Relaxed crystal structures

Ca2Zn3Al5 (Ibam), relaxed in r2SCAN:
{"group": "Ibam", "cell": {"a": 11.352, "b": 11.712, "c": 5.851}, "sites": [["Ca", "8j", 0.2506, 0.1271, 0], ["Zn", "4a", 0, 0, 0.25], ["Zn", "8j", 0.1407, 0.3766, 0], ["Al", "4b", 0.5, 0, 0.25], ["Al", "8g", 0, 0.2533, 0.25], ["Al", "8j", 0.1395, 0.8791, 0]]}

CaZnSiH (P4/nmm), relaxed in r2SCAN:
{"group": "P4/nmm", "origin": 2, "cell": {"a": 4.006, "c": 7.883}, "sites": [["Ca", "2c", 0.25, 0.25, 0.1412], ["Zn", "2b", 0.75, 0.25, 0.5], ["Si", "2c", 0.25, 0.25, 0.6896], ["H", "2a", 0.75, 0.25, 0]]}

Ca2PtZn2P3 (P63/mmc), relaxed in r2SCAN:
{"group": "P6_3/mmc", "cell": {"a": 4.026, "c": 22.148}, "sites": [["Ca", "4e", 0, 0, 0.1543], ["Pt", "2d", "1/3", "2/3", 0.75], ["Zn", "4f", "1/3", "2/3", 0.0408], ["P", "2c", "1/3", "2/3", 0.25], ["P", "4f", "1/3", "2/3", 0.5725]]}

SrCa2Pt2Zn2P4 (P-3m1), relaxed in r2SCAN:
{"group": "P-3m1", "cell": {"a": 4.047, "c": 15.617}, "sites": [["Ca", "2c", 0, 0, 0.218], ["Sr", "1b", 0, 0, 0.5], ["Pt", "2d", "1/3", "2/3", 0.6455], ["Zn", "2d", "1/3", "2/3", 0.058], ["P", "2d", "1/3", "2/3", 0.3509], ["P", "2d", "1/3", "2/3", 0.8975]]}

Sr3Ca2Pt4Zn2P6 (P-3m1), relaxed in r2SCAN:
{"group": "P-3m1", "cell": {"a": 4.065, "c": 24.712}, "sites": [["Ca", "2c", 0, 0, 0.1375], ["Sr", "2c", 0, 0, 0.3146], ["Sr", "1b", 0, 0, 0.5], ["Pt", "2d", "1/3", "2/3", 0.7769], ["Pt", "2d", "1/3", "2/3", 0.4073], ["Zn", "2d", "1/3", "2/3", 0.0367], ["P", "2d", "1/3", "2/3", 0.2213], ["P", "2d", "1/3", "2/3", 0.5923], ["P", "2d", "1/3", "2/3", 0.9354]]}

KSr2Ca2Pt4Zn2P6 (P-3m1), relaxed in r2SCAN:
{"group": "P-3m1", "cell": {"a": 4.038, "c": 25.475}, "sites": [["Ca", "2c", 0, 0, 0.1338], ["Sr", "2c", 0, 0, 0.3074], ["K", "1b", 0, 0, 0.5], ["Pt", "2d", "1/3", "2/3", 0.7822], ["Pt", "2d", "1/3", "2/3", 0.3969], ["Zn", "2d", "1/3", "2/3", 0.0356], ["P", "2d", "1/3", "2/3", 0.2152], ["P", "2d", "1/3", "2/3", 0.6017], ["P", "2d", "1/3", "2/3", 0.9371]]}
